Relaxed structures from a DFT study of SiMeCl3 adsorbed on hydroxylated monoclinic HfO2(-111), with 2.3 terminal OH and 2.3 bridging OH per nm²

They can include metastable forms and reference structures, such as a clean host or a free molecule. Learned potentials proposed many of the starting structures, and made any amorphous part.

A slab (CCl3H15Hf36O78Si), relaxed in r2SCAN+rVV10 with the first 45 atoms held:
134
Lattice="11.8704 0 0 -4.9449 11.0328 0 0 0 32" pbc="T T F"
H 5.751 0.775 5.004
H 0.148 4.439 5
H 6.411 8.122 5.001
O 6.536 0.742 5.556
O 0.933 4.409 5.553
O 7.196 8.091 5.554
H 7.313 2.317 5.789
H 1.708 5.995 5.787
H -3.897 9.674 5.787
O 7.827 3.063 6.194
O 2.221 6.74 6.193
O -3.384 10.418 6.194
O 10.59 0.437 6.717
O 4.985 4.115 6.717
O -0.62 7.793 6.717
O 4.18 0.523 6.891
O -1.425 4.201 6.891
O 4.84 7.878 6.891
O 1.743 1.992 7.309
Hf 9.5 2.307 7.263
O 8.008 5.67 7.308
Hf 3.895 5.984 7.263
O 2.403 9.348 7.307
Hf -1.71 9.662 7.263
Hf 6.26 0.164 7.485
O 8.253 0.694 7.528
Hf 3.756 2.563 7.468
Hf 0.655 3.841 7.484
O 2.648 4.372 7.528
Hf -1.849 6.241 7.467
Hf 6.92 7.519 7.484
O -2.957 8.05 7.527
Hf 4.416 9.918 7.467
Hf 0.508 0.409 7.787
Hf 6.774 4.087 7.787
Hf 1.168 7.764 7.787
O 5.817 2.115 8.188
O 0.213 5.793 8.187
O 6.478 9.47 8.187
O -0.555 2.245 8.378
O 5.71 5.923 8.378
O 0.104 9.6 8.378
O 8.502 3.201 8.729
O 2.897 6.879 8.728
O -2.708 10.556 8.728
O 3.7 2.772 9.44
O -1.903 6.448 9.432
O 4.363 10.127 9.432
O 6.611 0.169 9.799
O 1.015 3.818 9.798
O 7.276 7.506 9.779
O 0.202 0.3 9.938
O 6.473 3.974 9.945
O 0.861 7.655 9.942
Hf 5.471 1.989 10.312
Hf -0.106 5.656 10.295
Hf 6.155 9.33 10.293
Hf -0.268 2.277 10.549
Hf 5.998 5.958 10.542
O 4.215 0.411 10.598
O -1.378 4.091 10.6
O 4.88 7.77 10.589
Hf 0.388 9.645 10.562
O 9.614 1.684 10.671
Hf 8.521 3.51 10.742
O 4.029 5.35 10.691
Hf 2.907 7.167 10.744
O -1.579 9.037 10.69
Hf -2.7 10.846 10.76
Hf 8.366 0.114 10.973
Hf 2.771 3.783 11.012
Hf -2.847 7.477 10.98
O 8.044 5.481 11.342
O 2.426 9.156 11.324
O 1.756 1.786 11.367
O 7.234 1.959 11.544
O 1.636 5.622 11.504
O -3.977 9.305 11.5
O -1.06 6.672 11.844
O 5.207 10.354 11.849
O 4.535 2.951 11.889
O -0.323 2.511 12.588
O 6.011 6.277 12.555
O 0.396 9.957 12.603
O 8.84 3.532 12.895
O 3.208 7.215 12.892
O -2.396 10.853 12.936
O 2.41 3.656 13.1
O -3.168 7.352 13.079
O 3.09 11.027 13.074
Hf 1.461 1.67 13.506
Hf 7.743 5.384 13.49
Hf 2.149 9.021 13.461
Hf 7.576 1.971 13.692
O -0.021 5.057 13.746
O 6.515 3.797 13.83
Hf 1.985 5.604 13.792
Hf -1.109 6.89 13.807
O 6.259 8.765 13.751
Hf -3.615 9.285 13.816
Hf 5.149 10.562 13.813
O 5.639 1.403 13.923
Hf 4.474 3.23 13.91
O 0.903 7.427 13.94
O 0.226 0.099 14.012
Hf 5.008 7.158 14.026
Hf -1.26 3.477 14.055
Hf -0.599 10.823 14.133
O 4.052 5.283 14.349
O -1.538 8.914 14.431
O 3.233 1.639 14.515
O 9.547 1.57 14.482
O -2.348 5.342 14.573
O 3.924 9.014 14.555
O 1.146 9.943 15.028
O 0.406 2.705 15.103
O 6.684 6.386 15.081
H 0.929 3.451 15.502
H 7.197 7.123 15.504
O 1.717 5.001 15.716
O 7.969 8.69 15.737
H 1.478 9.954 15.939
O 7.387 1.892 15.994
H 8.234 1.443 16.17
H 2.497 4.926 16.272
H -3.121 8.657 16.296
Cl 5.074 3.371 16.525
Cl 4.502 0.376 17.034
Si 6.281 1.552 17.25
Cl 2.547 10.748 17.706
C 6.525 2.276 18.937
H 7.582 2.534 19.041
H 5.922 3.163 19.113
H 6.303 1.516 19.686

A slab (CCl3H15Hf36O78Si), relaxed in r2SCAN+rVV10 with the first 45 atoms held:
134
Lattice="11.8704 0 0 -4.9449 11.0328 0 0 0 32" pbc="T T F"
H 5.751 0.775 5.004
H 0.148 4.439 5
H 6.411 8.122 5.001
O 6.536 0.742 5.556
O 0.933 4.409 5.553
O 7.196 8.091 5.554
H 7.313 2.317 5.789
H 1.708 5.995 5.787
H -3.897 9.674 5.787
O 7.827 3.063 6.194
O 2.221 6.74 6.193
O -3.384 10.418 6.194
O 10.59 0.437 6.717
O 4.985 4.115 6.717
O -0.62 7.793 6.717
O 4.18 0.523 6.891
O -1.425 4.201 6.891
O 4.84 7.878 6.891
O 1.743 1.992 7.309
Hf 9.5 2.307 7.263
O 8.008 5.67 7.308
Hf 3.895 5.984 7.263
O 2.403 9.348 7.307
Hf -1.71 9.662 7.263
Hf 6.26 0.164 7.485
O 8.253 0.694 7.528
Hf 3.756 2.563 7.468
Hf 0.655 3.841 7.484
O 2.648 4.372 7.528
Hf -1.849 6.241 7.467
Hf 6.92 7.519 7.484
O -2.957 8.05 7.527
Hf 4.416 9.918 7.467
Hf 0.508 0.409 7.787
Hf 6.774 4.087 7.787
Hf 1.168 7.764 7.787
O 5.817 2.115 8.188
O 0.213 5.793 8.187
O 6.478 9.47 8.187
O -0.555 2.245 8.378
O 5.71 5.923 8.378
O 0.104 9.6 8.378
O 8.502 3.201 8.729
O 2.897 6.879 8.728
O -2.708 10.556 8.728
O 3.7 2.769 9.438
O -1.906 6.444 9.434
O 4.36 10.122 9.434
O 6.611 0.152 9.789
O 1.011 3.826 9.79
O 7.275 7.502 9.786
O 0.205 0.299 9.937
O 6.471 3.977 9.941
O 0.865 7.655 9.94
Hf 5.487 1.979 10.303
Hf -0.113 5.654 10.295
Hf 6.152 9.332 10.294
Hf -0.268 2.277 10.54
Hf 5.999 5.954 10.546
O 4.223 0.412 10.614
O -1.382 4.091 10.615
O 4.886 7.769 10.614
Hf 0.391 9.636 10.557
O 9.623 1.683 10.674
O 4.022 5.359 10.681
Hf 2.906 7.175 10.748
O -1.584 9.033 10.678
Hf 8.509 3.494 10.753
Hf -2.696 10.845 10.753
Hf 8.359 0.121 10.983
Hf 2.764 3.794 10.993
Hf -2.85 7.471 10.987
O 2.428 9.154 11.346
O 1.77 1.788 11.354
O 8.038 5.47 11.357
O 7.232 1.95 11.512
O 1.633 5.629 11.506
O -3.973 9.305 11.503
O -1.055 6.679 11.847
O 5.213 10.364 11.844
O 4.549 2.995 11.867
O -0.285 2.536 12.569
O 5.995 6.221 12.575
O 0.374 9.901 12.591
O 8.8 3.521 12.923
O 3.202 7.208 12.91
O -2.397 10.867 12.929
O 2.42 3.66 13.085
O -3.178 7.336 13.086
O 3.09 11.018 13.079
Hf 1.466 1.675 13.491
Hf 7.734 5.357 13.512
Hf 2.135 9.037 13.497
O 6.264 8.751 13.739
O 5.587 1.392 13.801
Hf 7.585 1.922 13.813
Hf 4.483 3.212 13.847
O -0.009 5.067 13.751
Hf 1.986 5.61 13.789
Hf -1.11 6.885 13.81
Hf -3.614 9.28 13.808
Hf 5.158 10.567 13.806
O 0.245 0.096 14.009
Hf -1.265 3.466 14.029
O 6.509 3.773 14.003
Hf 5.007 7.153 14.029
O 0.905 7.445 13.994
Hf -0.602 10.816 14.09
O 9.67 1.57 14.409
O 4.056 5.264 14.385
O -1.541 8.906 14.419
O 3.227 1.663 14.561
O -2.345 5.338 14.575
O 3.933 9.019 14.564
O 0.421 2.723 15.094
O 6.679 6.392 15.103
O 1.137 10.037 15.074
H 0.938 3.503 15.444
H 7.194 7.138 15.507
H 1.64 10.779 15.5
O 7.344 1.31 15.744
O 1.725 4.99 15.723
O -3.904 8.71 15.741
H 2.55 4.925 16.213
H 8.157 1.265 16.254
H -3.107 8.669 16.277
Cl 4.816 3.252 16.837
H 1.482 2.028 16.956
Cl -0.864 10.979 17.09
Si 3.737 1.829 17.869
C 1.946 2.177 17.931
H 1.764 3.204 18.254
H 1.487 1.494 18.65
Cl 4.553 1.797 19.734

A slab (CCl3H15Hf36O78Si), relaxed in r2SCAN+rVV10 with the first 45 atoms held:
134
Lattice="11.8704 0 0 -4.9449 11.0328 0 0 0 32" pbc="T T F"
H 5.751 0.775 5.004
H 0.148 4.439 5
H 6.411 8.122 5.001
O 6.536 0.742 5.556
O 0.933 4.409 5.553
O 7.196 8.091 5.554
H 7.313 2.317 5.789
H 1.708 5.995 5.787
H -3.897 9.674 5.787
O 7.827 3.063 6.194
O 2.221 6.74 6.193
O -3.384 10.418 6.194
O 10.59 0.437 6.717
O 4.985 4.115 6.717
O -0.62 7.793 6.717
O 4.18 0.523 6.891
O -1.425 4.201 6.891
O 4.84 7.878 6.891
O 1.743 1.992 7.309
Hf 9.5 2.307 7.263
O 8.008 5.67 7.308
Hf 3.895 5.984 7.263
O 2.403 9.348 7.307
Hf -1.71 9.662 7.263
Hf 6.26 0.164 7.485
O 8.253 0.694 7.528
Hf 3.756 2.563 7.468
Hf 0.655 3.841 7.484
O 2.648 4.372 7.528
Hf -1.849 6.241 7.467
Hf 6.92 7.519 7.484
O -2.957 8.05 7.527
Hf 4.416 9.918 7.467
Hf 0.508 0.409 7.787
Hf 6.774 4.087 7.787
Hf 1.168 7.764 7.787
O 5.817 2.115 8.188
O 0.213 5.793 8.187
O 6.478 9.47 8.187
O -0.555 2.245 8.378
O 5.71 5.923 8.378
O 0.104 9.6 8.378
O 8.502 3.201 8.729
O 2.897 6.879 8.728
O -2.708 10.556 8.728
O 3.697 2.776 9.433
O -1.908 6.431 9.431
O 4.359 10.107 9.435
O 6.609 0.147 9.787
O 1.013 3.826 9.79
O 7.271 7.514 9.802
O 0.204 0.289 9.938
O 6.468 3.988 9.947
O 0.861 7.652 9.934
Hf 5.488 1.988 10.3
Hf -0.102 5.647 10.29
Hf 6.144 9.332 10.292
Hf -0.266 2.276 10.549
Hf 0.386 9.63 10.541
O 4.22 0.411 10.597
O -1.372 4.087 10.62
Hf 5.992 5.966 10.612
O 4.884 7.769 10.627
O 9.629 1.673 10.665
Hf 8.513 3.488 10.743
O 4.032 5.365 10.713
O -1.605 9.035 10.666
Hf -2.694 10.863 10.74
Hf 2.91 7.177 10.757
Hf 8.357 0.121 10.974
Hf 2.763 3.791 10.999
Hf -2.845 7.461 10.969
O 1.761 1.791 11.343
O 8.046 5.465 11.345
O 2.413 9.15 11.346
O 7.24 1.961 11.485
O 1.645 5.636 11.503
O -3.988 9.307 11.55
O -1.048 6.69 11.822
O 4.53 2.979 11.85
O 5.228 10.343 11.858
O -0.299 2.498 12.584
O 0.335 9.866 12.572
O 6.053 6.285 12.658
O 8.821 3.523 12.913
O -2.406 10.879 12.892
O 8.011 0.011 13.032
O 3.202 7.242 12.955
O 2.381 3.617 13.079
O -3.175 7.337 13.072
Hf 1.47 1.682 13.511
Hf 7.753 5.33 13.469
Hf 2.106 9.056 13.5
O 5.591 1.365 13.724
O -0.004 5.055 13.697
Hf -3.62 9.288 13.696
Hf 7.585 1.91 13.798
Hf 4.481 3.199 13.834
Hf 1.998 5.595 13.798
Hf -1.087 6.885 13.776
Hf 5.158 10.602 13.813
O 6.519 3.744 13.916
O 0.271 0.066 14.038
Hf -1.253 3.472 14.043
O 0.897 7.444 13.997
O 6.293 8.716 13.956
Hf -0.606 10.832 14.047
O 4.069 5.199 14.171
Hf 4.908 7.183 14.175
O 9.661 1.56 14.402
O -1.63 8.933 14.448
O -2.311 5.379 14.514
O 3.904 9.134 14.469
O 3.248 1.628 14.58
O 0.417 2.708 15.098
O 1.044 10.051 15.09
O 6.734 6.106 15.298
H 0.952 3.444 15.506
H 1.579 10.802 15.492
O 7.282 1.206 15.683
O 1.731 4.962 15.694
H 7.536 7.737 15.837
O -3.805 8.562 15.855
H -2.912 8.344 16.154
H 8.025 1.223 16.291
H 2.461 5.099 16.309
Cl 4.104 7.115 16.531
Cl 5.087 3.772 16.696
Si 6.595 5.235 16.673
Cl 8.297 4.024 16.851
H 6.678 7.258 18.069
C 6.571 6.189 18.256
H 5.619 6.049 18.766
H 7.38 5.853 18.904

A slab (CCl3H15Hf36O78Si), relaxed in r2SCAN+rVV10 with the first 45 atoms held:
134
Lattice="11.8704 0 0 -4.9449 11.0328 0 0 0 32" pbc="T T F"
H 5.751 0.775 5.004
H 0.148 4.439 5
H 6.411 8.122 5.001
O 6.536 0.742 5.556
O 0.933 4.409 5.553
O 7.196 8.091 5.554
H 7.313 2.317 5.789
H 1.708 5.995 5.787
H -3.897 9.674 5.787
O 7.827 3.063 6.194
O 2.221 6.74 6.193
O -3.384 10.418 6.194
O 10.59 0.437 6.717
O 4.985 4.115 6.717
O -0.62 7.793 6.717
O 4.18 0.523 6.891
O -1.425 4.201 6.891
O 4.84 7.878 6.891
O 1.743 1.992 7.309
Hf 9.5 2.307 7.263
O 8.008 5.67 7.308
Hf 3.895 5.984 7.263
O 2.403 9.348 7.307
Hf -1.71 9.662 7.263
Hf 6.26 0.164 7.485
O 8.253 0.694 7.528
Hf 3.756 2.563 7.468
Hf 0.655 3.841 7.484
O 2.648 4.372 7.528
Hf -1.849 6.241 7.467
Hf 6.92 7.519 7.484
O -2.957 8.05 7.527
Hf 4.416 9.918 7.467
Hf 0.508 0.409 7.787
Hf 6.774 4.087 7.787
Hf 1.168 7.764 7.787
O 5.817 2.115 8.188
O 0.213 5.793 8.187
O 6.478 9.47 8.187
O -0.555 2.245 8.378
O 5.71 5.923 8.378
O 0.104 9.6 8.378
O 8.502 3.201 8.729
O 2.897 6.879 8.728
O -2.708 10.556 8.728
O 3.697 2.747 9.43
O -1.91 6.448 9.432
O 4.359 10.125 9.435
O 6.606 0.142 9.802
O 1.012 3.812 9.777
O 7.275 7.513 9.796
O 0.209 0.293 9.942
O 6.476 3.983 9.937
O 0.861 7.662 9.941
Hf 5.497 1.972 10.293
Hf -0.109 5.646 10.277
Hf 6.143 9.341 10.306
Hf -0.265 2.268 10.54
Hf 5.995 5.961 10.543
O -1.379 4.085 10.593
O 4.882 7.769 10.61
Hf 0.384 9.636 10.606
O 4.227 0.409 10.652
O 9.632 1.678 10.68
Hf 8.516 3.493 10.744
O 4.022 5.365 10.665
Hf 2.897 7.179 10.744
O -1.593 9.027 10.676
Hf -2.688 10.835 10.762
Hf 8.365 0.116 10.994
Hf 2.761 3.805 10.961
Hf -2.853 7.473 10.988
O 1.79 1.768 11.364
O 8.042 5.48 11.353
O 2.418 9.156 11.359
O 7.242 1.953 11.497
O 1.625 5.636 11.475
O -3.978 9.313 11.533
O 4.566 3.027 11.819
O -1.058 6.655 11.829
O 5.192 10.33 11.862
O -0.26 2.56 12.555
O 6.003 6.239 12.581
O 0.312 9.825 12.656
O 8.818 3.531 12.901
O 3.2 7.17 12.897
O 2.43 3.698 13.03
O -2.358 10.818 13.024
O -3.133 7.368 13.106
O 3.083 11.019 13.089
Hf 1.481 1.684 13.488
Hf 7.757 5.351 13.485
Hf 2.098 9.022 13.493
O 0.005 5.029 13.717
O 5.605 1.425 13.759
Hf 7.605 1.936 13.806
Hf 4.507 3.271 13.772
Hf 2.002 5.591 13.797
Hf -1.069 6.779 13.779
O 6.259 8.751 13.79
Hf -3.674 9.308 13.812
O 0.219 0.11 13.873
Hf 5.119 10.567 13.852
Hf -1.255 3.43 14.029
O 6.53 3.783 13.953
Hf 4.982 7.149 14.032
O 0.902 7.403 14.013
Hf -0.567 10.96 14.216
O 9.669 1.581 14.359
O 4.057 5.263 14.418
O 3.267 1.793 14.474
O 3.908 8.966 14.532
O -2.331 5.303 14.576
O -1.547 8.769 14.597
O 1.209 10.064 15.047
O 0.427 2.683 15.084
O 6.68 6.323 15.054
H 0.945 3.432 15.489
H -1.549 8.905 15.563
H 1.676 10.729 15.595
O 7.356 1.441 15.746
O 1.695 4.969 15.712
O -3.845 9.178 15.849
H 7.042 6.645 15.886
H 8.123 1.435 16.323
H 2.463 4.933 16.287
Cl -1.146 10.89 16.632
Cl 5.57 10.752 16.672
Si 7.204 9.508 17.16
Cl 6.296 7.766 17.848
H 1.476 0.265 18.285
C -3.833 10.313 18.578
H -2.975 9.719 18.898
H -4.531 10.41 19.41
